Relaxed structures: Fm-3m PtIn2(111) on F-43m BeS(111)B

7 cells of PtIn2(111) on 12 of BeS(111)B, with [12-3] along [1-21]; the film is strained by −0.3% and −0.3% in the plane and +0.5% along its normal. The learned potential PET-MAD placed the film on the substrate, for up to three pairs of terminations. DFT then relaxed up to 6 Å on each side of the interface, with the rest of the substrate held and the rest of the film rigid, and the same atoms of each slab alone.

The interface (96 Be, 56 In, 28 Pt and 96 S atoms), relaxed in r2SCAN+rVV10:
276
Lattice="0 11.9161 0 -10.3196 -5.9581 0 0 0 50.4" pbc="T T F"
Be -8.599 -4.854 7.585
Be -10.222 -2.04 7.584
Be -6.973 -2.038 7.585
Be -5.159 1.104 7.585
Be -6.782 3.918 7.584
Be -3.533 3.92 7.585
Be -1.719 7.062 7.585
Be -3.342 9.877 7.584
Be -0.093 9.878 7.585
S -5.157 -0.992 7.69
S -8.598 -0.918 7.669
S -1.718 -0.918 7.669
S -10.256 1.951 7.669
S -6.941 1.952 7.67
S -3.376 1.951 7.669
S -0.061 1.952 7.67
S -8.596 4.966 7.69
S -5.158 5.04 7.669
S -1.717 4.966 7.69
S -6.816 7.909 7.669
S -3.501 7.91 7.67
Be -8.597 -0.993 9.771
Be -10.314 1.982 9.771
Be -6.881 1.982 9.772
Be -3.434 1.982 9.771
Be -0.001 1.982 9.772
Be -5.157 4.965 9.771
Be -6.874 7.94 9.771
Be -3.441 7.94 9.772
Be -1.717 10.923 9.771
Be -5.157 -0.995 9.86
Be -8.597 4.963 9.86
Be -1.718 4.963 9.86
S -8.596 -2.981 10.511
S -10.313 0 10.505
S -6.881 0.001 10.505
S -3.434 0 10.505
S -0.001 0.001 10.505
S -8.597 2.973 10.505
S -5.157 2.977 10.511
S -1.718 2.973 10.505
S -6.873 5.958 10.505
S -3.441 5.959 10.505
S -5.157 8.931 10.505
S -1.717 8.935 10.511
Be -8.6 -2.979 12.604
Be -5.16 -2.979 12.604
Be -6.88 0 12.604
Be -3.44 0 12.604
Be 0 0 12.604
Be -8.6 2.979 12.604
Be -5.16 2.979 12.604
Be -1.72 2.979 12.604
Be -6.88 5.958 12.604
Be -3.44 5.958 12.604
Be 0 5.958 12.604
Be -1.72 8.937 12.604
S -8.6 -4.965 13.306
S -6.88 -1.986 13.306
S -3.44 -1.986 13.306
S -8.6 0.993 13.306
S -5.16 0.993 13.306
S -1.72 0.993 13.306
S -6.88 3.972 13.306
S -3.44 3.972 13.306
S 0 3.972 13.306
S -5.16 6.951 13.306
S -1.72 6.951 13.306
S 0 9.93 13.306
Be -8.6 -4.965 15.413
Be -6.88 -1.986 15.413
Be -3.44 -1.986 15.413
Be -8.6 0.993 15.413
Be -5.16 0.993 15.413
Be -1.72 0.993 15.413
Be -6.88 3.972 15.413
Be -3.44 3.972 15.413
Be 0 3.972 15.413
Be -5.16 6.951 15.413
Be -1.72 6.951 15.413
Be 0 9.93 15.413
S -6.88 -3.972 16.115
S -8.6 -0.993 16.115
S -5.16 -0.993 16.115
S -1.72 -0.993 16.115
S -6.88 1.986 16.115
S -3.44 1.986 16.115
S 0 1.986 16.115
S -8.6 4.965 16.115
S -5.16 4.965 16.115
S -1.72 4.965 16.115
S -3.44 7.944 16.115
S 0 7.944 16.115
Be -6.88 -3.972 18.221
Be -8.6 -0.993 18.221
Be -5.16 -0.993 18.221
Be -1.72 -0.993 18.221
Be -6.88 1.986 18.221
Be -3.44 1.986 18.221
Be 0 1.986 18.221
Be -8.6 4.965 18.221
Be -5.16 4.965 18.221
Be -1.72 4.965 18.221
Be -3.44 7.944 18.221
Be 0 7.944 18.221
S -8.6 -2.979 18.924
S -5.16 -2.979 18.924
S -6.88 0 18.924
S -3.44 0 18.924
S 0 0 18.924
S -8.6 2.979 18.924
S -5.16 2.979 18.924
S -1.72 2.979 18.924
S -6.88 5.958 18.924
S -3.44 5.958 18.924
S 0 5.958 18.924
S -1.72 8.937 18.924
Be -8.6 -2.979 21.03
Be -5.16 -2.979 21.03
Be -6.88 0 21.03
Be -3.44 0 21.03
Be 0 0 21.03
Be -8.6 2.979 21.03
Be -5.16 2.979 21.03
Be -1.72 2.979 21.03
Be -6.88 5.958 21.03
Be -3.44 5.958 21.03
Be 0 5.958 21.03
Be -1.72 8.937 21.03
S -8.6 -4.965 21.732
S -6.88 -1.986 21.732
S -3.44 -1.986 21.732
S -8.6 0.993 21.732
S -5.16 0.993 21.732
S -1.72 0.993 21.732
S -6.88 3.972 21.732
S -3.44 3.972 21.732
S 0 3.972 21.732
S -5.16 6.951 21.732
S -1.72 6.951 21.732
S 0 9.93 21.732
Be -6.88 -2.001 23.819
Be -3.429 -1.979 23.82
Be -8.617 1.009 23.825
Be -5.174 0.998 23.82
Be -1.7 0.997 23.825
Be -3.445 4.001 23.838
Be -0.026 3.954 23.838
Be -5.167 6.928 23.825
Be -1.693 6.937 23.839
Be -10.311 3.978 23.856
Be -6.894 3.976 23.856
Be -8.6 6.937 23.855
S -8.617 -0.994 24.46
S -5.162 -0.994 24.485
S -1.727 -0.974 24.543
S -6.896 1.969 24.541
S -3.435 2 24.46
S -6.861 7.938 24.539
S -3.431 7.93 24.461
S -10.317 -3.978 24.58
S -8.602 4.964 24.575
S -5.169 4.962 24.583
S -1.722 4.963 24.585
S 0 7.95 24.585
Be -8.655 -0.986 26.497
Be -5.164 -0.996 26.546
Be -3.409 2.023 26.497
Be -3.424 7.891 26.499
Be -1.683 -0.925 26.645
Be -6.961 1.982 26.643
Be -6.844 7.875 26.64
Be -0.053 1.92 26.72
Be -10.242 1.971 26.728
Be -8.601 4.964 26.73
Be -5.195 5.037 26.725
Be -1.725 4.961 26.733
S -8.547 -2.959 27.297
S -6.914 -0.113 27.329
S -3.521 0.078 27.321
S -5.173 2.913 27.304
S -5.054 8.96 27.32
S -1.77 8.977 27.31
S -10.294 -0.021 27.395
S -1.751 2.956 27.395
S -3.447 5.988 27.398
S -8.572 2.978 27.46
S -6.899 5.984 27.458
S -0.015 11.892 27.455
Be -7.661 -1.635 28.665
Be -4.476 1.458 28.66
Be -3.385 9.07 28.664
In -9.686 -0.13 30.047
In -2.147 2.46 30.042
In -8.104 -4.427 30.099
In -6.668 3.242 30.093
In -3.688 6.552 30.05
In -0.748 10.058 30.098
In -5.171 -1.013 30.16
Pt -7.641 -1.837 30.842
Pt -4.648 1.538 30.836
Pt -3.232 9.168 30.84
Pt -0.255 0.69 30.958
Pt -9.128 2.379 30.987
Pt -6.152 5.777 30.992
Pt -1.736 4.938 31.103
In -10.062 -2.713 31.848
In -8.615 4.933 31.838
In -2.708 -0.178 31.854
In -7.133 0.699 31.856
In -4.191 4.056 31.861
In -1.276 7.506 31.86
In -5.681 8.339 31.864
In -7.622 -1.885 33.663
In -0.257 0.677 33.703
In -4.689 1.518 33.662
In -9.109 2.38 33.717
In -6.155 5.784 33.724
In -3.209 9.197 33.659
In -1.734 4.93 33.797
Pt -10.087 -2.737 34.612
Pt -2.715 -0.16 34.619
Pt -7.154 0.679 34.62
Pt -4.206 4.083 34.617
Pt -8.623 4.934 34.6
Pt -1.248 7.498 34.615
Pt -5.664 8.332 34.63
In -8.134 -4.423 35.55
In -5.185 -1.018 35.55
In -9.608 -0.167 35.55
In -2.237 2.387 35.55
In -6.66 3.238 35.55
In -3.711 6.642 35.55
In -0.763 10.047 35.55
In -10.099 -2.72 37.388
In -2.728 -0.167 37.388
In -7.15 0.684 37.388
In -4.202 4.089 37.388
In -8.625 4.94 37.388
In -1.253 7.494 37.388
In -5.676 8.345 37.388
Pt -8.133 -4.422 38.322
Pt -5.185 -1.018 38.322
Pt -9.608 -0.167 38.322
Pt -2.236 2.387 38.322
Pt -6.659 3.238 38.322
Pt -3.711 6.643 38.322
Pt -0.762 10.047 38.322
In -7.639 -1.868 39.246
In -0.268 0.686 39.246
In -4.691 1.537 39.246
In -9.113 2.388 39.246
In -1.742 4.941 39.246
In -6.165 5.793 39.246
In -3.216 9.197 39.246
In -8.126 -4.422 41.08
In -5.178 -1.018 41.08
In -9.601 -0.167 41.08
In -2.229 2.387 41.08
In -6.652 3.238 41.08
In -3.704 6.643 41.08
In -0.755 10.047 41.08
Pt -7.635 -1.87 42.017
Pt -0.264 0.683 42.017
Pt -4.686 1.535 42.017
Pt -9.109 2.386 42.017
Pt -1.738 4.939 42.017
Pt -6.16 5.79 42.017
Pt -3.212 9.195 42.017
In -10.092 -2.72 42.861
In -2.721 -0.167 42.861
In -7.144 0.684 42.861
In -4.195 4.089 42.861
In -8.618 4.94 42.861
In -1.247 7.494 42.861
In -5.67 8.345 42.861

The strained slab of Fm-3m PtIn2(111) alone (56 In and 28 Pt atoms), relaxed in r2SCAN+rVV10:
84
Lattice="0 11.9161 0 -10.3196 -5.9581 0 0 0 25.92" pbc="T T F"
In -8.122 -4.43 6.533
In -5.174 -1.026 6.533
In -9.597 -0.175 6.533
In -2.225 2.379 6.533
In -6.648 3.23 6.533
In -3.7 6.635 6.533
In -0.751 10.039 6.533
Pt -7.63 -1.885 7.429
Pt -0.259 0.669 7.429
Pt -4.681 1.52 7.429
Pt -9.104 2.371 7.429
Pt -1.733 4.924 7.429
Pt -6.156 5.776 7.429
Pt -3.207 9.18 7.429
In -10.087 -2.74 8.338
In -2.716 -0.186 8.338
In -7.139 0.665 8.338
In -4.19 4.069 8.338
In -8.613 4.921 8.338
In -1.242 7.474 8.338
In -5.665 8.325 8.338
In -7.629 -1.884 10.175
In -0.258 0.67 10.175
In -4.681 1.521 10.175
In -9.103 2.372 10.175
In -1.732 4.926 10.175
In -6.155 5.777 10.175
In -3.206 9.181 10.175
Pt -10.091 -2.731 11.099
Pt -2.719 -0.178 11.099
Pt -7.142 0.673 11.099
Pt -4.194 4.078 11.099
Pt -8.616 4.929 11.099
Pt -1.245 7.482 11.099
Pt -5.668 8.334 11.099
In -8.129 -4.43 12.034
In -5.18 -1.025 12.034
In -9.603 -0.174 12.034
In -2.232 2.379 12.034
In -6.654 3.23 12.034
In -3.706 6.635 12.034
In -0.758 10.04 12.034
In -10.094 -2.728 13.872
In -2.723 -0.174 13.872
In -7.145 0.677 13.872
In -4.197 4.082 13.872
In -8.62 4.933 13.872
In -1.248 7.486 13.872
In -5.671 8.337 13.872
Pt -8.129 -4.43 14.805
Pt -5.18 -1.025 14.805
Pt -9.603 -0.174 14.805
Pt -2.232 2.38 14.805
Pt -6.654 3.231 14.805
Pt -3.706 6.635 14.805
Pt -0.757 10.04 14.805
In -7.634 -1.875 15.73
In -0.263 0.678 15.73
In -4.686 1.53 15.73
In -9.108 2.381 15.73
In -1.737 4.934 15.73
In -6.16 5.785 15.73
In -3.211 9.19 15.73
In -8.121 -4.43 17.563
In -5.173 -1.025 17.563
In -9.596 -0.174 17.563
In -2.224 2.379 17.563
In -6.647 3.231 17.563
In -3.699 6.635 17.563
In -0.75 10.04 17.563
Pt -7.63 -1.877 18.5
Pt -0.259 0.676 18.5
Pt -4.681 1.527 18.5
Pt -9.104 2.378 18.5
Pt -1.733 4.932 18.5
Pt -6.155 5.783 18.5
Pt -3.207 9.188 18.5
In -10.087 -2.728 19.345
In -2.716 -0.174 19.345
In -7.139 0.677 19.345
In -4.19 4.082 19.345
In -8.613 4.933 19.345
In -1.242 7.486 19.345
In -5.665 8.337 19.345

The interface (96 Be, 56 In, 28 Pt and 96 S atoms), relaxed in r2SCAN+rVV10:
276
Lattice="0 11.9161 0 -10.3196 -5.9581 0 0 0 51.2" pbc="T T F"
S -6.86 -3.926 6.541
S -10.3 2.033 6.541
S -3.42 2.033 6.541
Be -6.873 -3.961 8.415
Be -10.312 1.997 8.415
Be -3.433 1.997 8.415
Be -10.316 -3.922 9.142
Be -8.642 -1.023 9.141
Be -5.109 -1.021 9.143
Be -6.876 2.036 9.142
Be -8.549 4.938 9.143
Be -5.202 4.935 9.141
Be -1.67 4.938 9.143
Be -3.436 7.994 9.142
Be -1.762 10.893 9.141
S -8.565 -2.999 9.426
S -10.314 0.038 9.412
S -6.875 -0.003 9.355
S -3.434 0.037 9.412
S -8.624 2.96 9.424
S -5.125 2.959 9.426
S -1.745 2.96 9.424
S -10.315 5.955 9.355
S -6.874 5.996 9.412
S -3.435 5.955 9.355
S -5.184 8.918 9.424
S -1.685 8.917 9.426
Be -8.597 -2.981 11.575
Be -10.316 -0.001 11.569
Be -6.877 -0.002 11.593
Be -3.436 -0.001 11.569
Be -8.594 2.978 11.575
Be -5.157 2.978 11.575
Be -1.714 2.978 11.575
Be -10.316 5.956 11.593
Be -6.876 5.957 11.569
Be -3.437 5.956 11.593
Be -5.154 8.936 11.575
Be -1.717 8.935 11.575
S -10.315 -1.986 12.244
S -6.875 -1.986 12.234
S -8.594 0.99 12.232
S -5.157 0.99 12.232
S -1.715 0.99 12.232
S -10.315 3.972 12.234
S -6.875 3.972 12.244
S -3.435 3.972 12.234
S -8.597 6.948 12.232
S -5.154 6.949 12.232
S -1.717 6.948 12.232
S -3.435 9.93 12.244
Be -8.6 -4.965 14.358
Be -6.88 -1.986 14.358
Be -3.44 -1.986 14.358
Be -8.6 0.993 14.358
Be -5.16 0.993 14.358
Be -1.72 0.993 14.358
Be -6.88 3.972 14.358
Be -3.44 3.972 14.358
Be 0 3.972 14.358
Be -5.16 6.951 14.358
Be -1.72 6.951 14.358
Be 0 9.93 14.358
S -6.88 -3.972 15.061
S -8.6 -0.993 15.061
S -5.16 -0.993 15.061
S -1.72 -0.993 15.061
S -6.88 1.986 15.061
S -3.44 1.986 15.061
S 0 1.986 15.061
S -8.6 4.965 15.061
S -5.16 4.965 15.061
S -1.72 4.965 15.061
S -3.44 7.944 15.061
S 0 7.944 15.061
Be -6.88 -3.972 17.167
Be -8.6 -0.993 17.167
Be -5.16 -0.993 17.167
Be -1.72 -0.993 17.167
Be -6.88 1.986 17.167
Be -3.44 1.986 17.167
Be 0 1.986 17.167
Be -8.6 4.965 17.167
Be -5.16 4.965 17.167
Be -1.72 4.965 17.167
Be -3.44 7.944 17.167
Be 0 7.944 17.167
S -8.6 -2.979 17.869
S -5.16 -2.979 17.869
S -6.88 0 17.869
S -3.44 0 17.869
S 0 0 17.869
S -8.6 2.979 17.869
S -5.16 2.979 17.869
S -1.72 2.979 17.869
S -6.88 5.958 17.869
S -3.44 5.958 17.869
S 0 5.958 17.869
S -1.72 8.937 17.869
Be -8.6 -2.979 19.976
Be -5.16 -2.979 19.976
Be -6.88 0 19.976
Be -3.44 0 19.976
Be 0 0 19.976
Be -8.6 2.979 19.976
Be -5.16 2.979 19.976
Be -1.72 2.979 19.976
Be -6.88 5.958 19.976
Be -3.44 5.958 19.976
Be 0 5.958 19.976
Be -1.72 8.937 19.976
S -8.6 -4.965 20.678
S -6.88 -1.986 20.678
S -3.44 -1.986 20.678
S -8.6 0.993 20.678
S -5.16 0.993 20.678
S -1.72 0.993 20.678
S -6.88 3.972 20.678
S -3.44 3.972 20.678
S 0 3.972 20.678
S -5.16 6.951 20.678
S -1.72 6.951 20.678
S 0 9.93 20.678
Be -8.6 -4.965 22.785
Be -6.88 -1.986 22.785
Be -3.44 -1.986 22.785
Be -8.6 0.993 22.785
Be -5.16 0.993 22.785
Be -1.72 0.993 22.785
Be -6.88 3.972 22.785
Be -3.44 3.972 22.785
Be 0 3.972 22.785
Be -5.16 6.951 22.785
Be -1.72 6.951 22.785
Be 0 9.93 22.785
S -6.88 -3.972 23.487
S -8.6 -0.993 23.487
S -5.16 -0.993 23.487
S -1.72 -0.993 23.487
S -6.88 1.986 23.487
S -3.44 1.986 23.487
S 0 1.986 23.487
S -8.6 4.965 23.487
S -5.16 4.965 23.487
S -1.72 4.965 23.487
S -3.44 7.944 23.487
S 0 7.944 23.487
Be -10.318 -3.987 25.603
Be -8.586 -0.991 25.605
Be -5.17 -0.981 25.605
Be -1.708 -0.981 25.603
Be -6.886 1.973 25.601
Be -3.436 1.989 25.585
Be -8.615 4.975 25.601
Be -5.148 4.979 25.589
Be -1.736 4.97 25.591
Be -6.879 7.941 25.588
Be -3.436 7.931 25.592
Be -0.005 7.949 25.585
S -8.604 -2.977 26.315
S -6.882 0.002 26.302
S -3.443 -0.004 26.309
S 0 0.002 26.282
S -8.595 2.985 26.303
S -5.172 2.991 26.273
S -1.708 2.988 26.287
S -6.878 5.944 26.288
S -0.003 5.945 26.281
S -3.44 5.96 26.26
S -5.147 8.943 26.283
S -1.733 8.947 26.29
Be -8.213 -3.231 28.34
Be -3.42 0.453 28.334
Be -9.001 2.788 28.324
Be -4.777 2.809 28.279
Be -2.095 2.776 28.309
Be -6.864 6.392 28.306
Be -0.041 6.375 28.293
Be -5.504 8.69 28.295
Be -1.359 8.722 28.314
Be -6.881 0.015 28.423
Be -0.008 -0.003 28.398
Be -3.437 5.956 28.36
S -6.844 -1.97 29.159
S -8.616 0.977 29.159
S -5.185 1.031 29.161
S -1.687 1.003 29.176
S -3.441 4.009 29.151
S -8.608 6.903 29.18
S -5.124 6.928 29.161
S -1.754 6.937 29.153
S -0.025 9.961 29.177
In -6.513 -2.277 31.931
In -9.396 1.119 31.915
In -5.02 1.925 31.909
In -0.583 2.81 31.858
In -7.966 5.386 31.895
In -2.06 10.475 31.876
In -3.537 6.226 31.965
Pt -8.976 -1.437 32.778
Pt -4.522 -0.622 32.787
Pt -0.105 0.256 32.812
Pt -7.454 2.837 32.759
Pt -3.062 3.648 32.763
Pt -6.012 7.083 32.804
Pt -1.562 7.916 32.792
In -2.561 1.103 33.647
In -9.924 3.662 33.647
In -8.475 -3.991 33.66
In -6.985 0.263 33.656
In -5.51 4.524 33.659
In -1.096 5.351 33.663
In -4.027 8.761 33.669
In -8.946 -1.444 35.514
In -4.517 -0.59 35.519
In -0.094 0.262 35.537
In -7.465 2.815 35.502
In -3.041 3.661 35.512
In -5.991 7.066 35.536
In -1.564 7.923 35.528
Pt -8.437 -3.999 36.419
Pt -6.969 0.254 36.411
Pt -2.545 1.111 36.411
Pt -9.912 3.658 36.412
Pt -5.488 4.506 36.419
Pt -1.075 5.365 36.419
Pt -4.019 8.769 36.422
In -6.47 -2.299 37.359
In -9.418 1.105 37.359
In -4.995 1.956 37.359
In -0.573 2.808 37.359
In -7.944 5.361 37.359
In -3.521 6.212 37.359
In -2.047 10.468 37.359
In -8.436 -4.002 39.197
In -6.962 0.254 39.197
In -2.539 1.105 39.197
In -9.91 3.658 39.197
In -5.487 4.51 39.197
In -1.065 5.361 39.197
In -4.013 8.765 39.197
Pt -6.47 -2.299 40.13
Pt -9.419 1.105 40.13
Pt -4.996 1.956 40.13
Pt -0.573 2.808 40.13
Pt -7.944 5.361 40.13
Pt -3.522 6.212 40.13
Pt -2.047 10.468 40.13
In -8.93 -1.45 41.055
In -4.507 -0.599 41.055
In -0.084 0.252 41.055
In -7.455 2.806 41.055
In -3.033 3.657 41.055
In -5.981 7.061 41.055
In -1.558 7.913 41.055
In -6.474 -2.306 42.888
In -9.422 1.099 42.888
In -4.999 1.95 42.888
In -0.577 2.801 42.888
In -7.948 5.355 42.888
In -3.525 6.206 42.888
In -2.051 10.462 42.888
Pt -8.93 -1.455 43.825
Pt -4.507 -0.604 43.825
Pt -0.085 0.247 43.825
Pt -7.456 2.801 43.825
Pt -3.033 3.652 43.825
Pt -5.981 7.056 43.825
Pt -1.559 7.908 43.825
In -8.439 -4.008 44.67
In -6.965 0.248 44.67
In -2.542 1.099 44.67
In -9.913 3.653 44.67
In -5.49 4.504 44.67
In -1.068 5.355 44.67
In -4.016 8.759 44.67
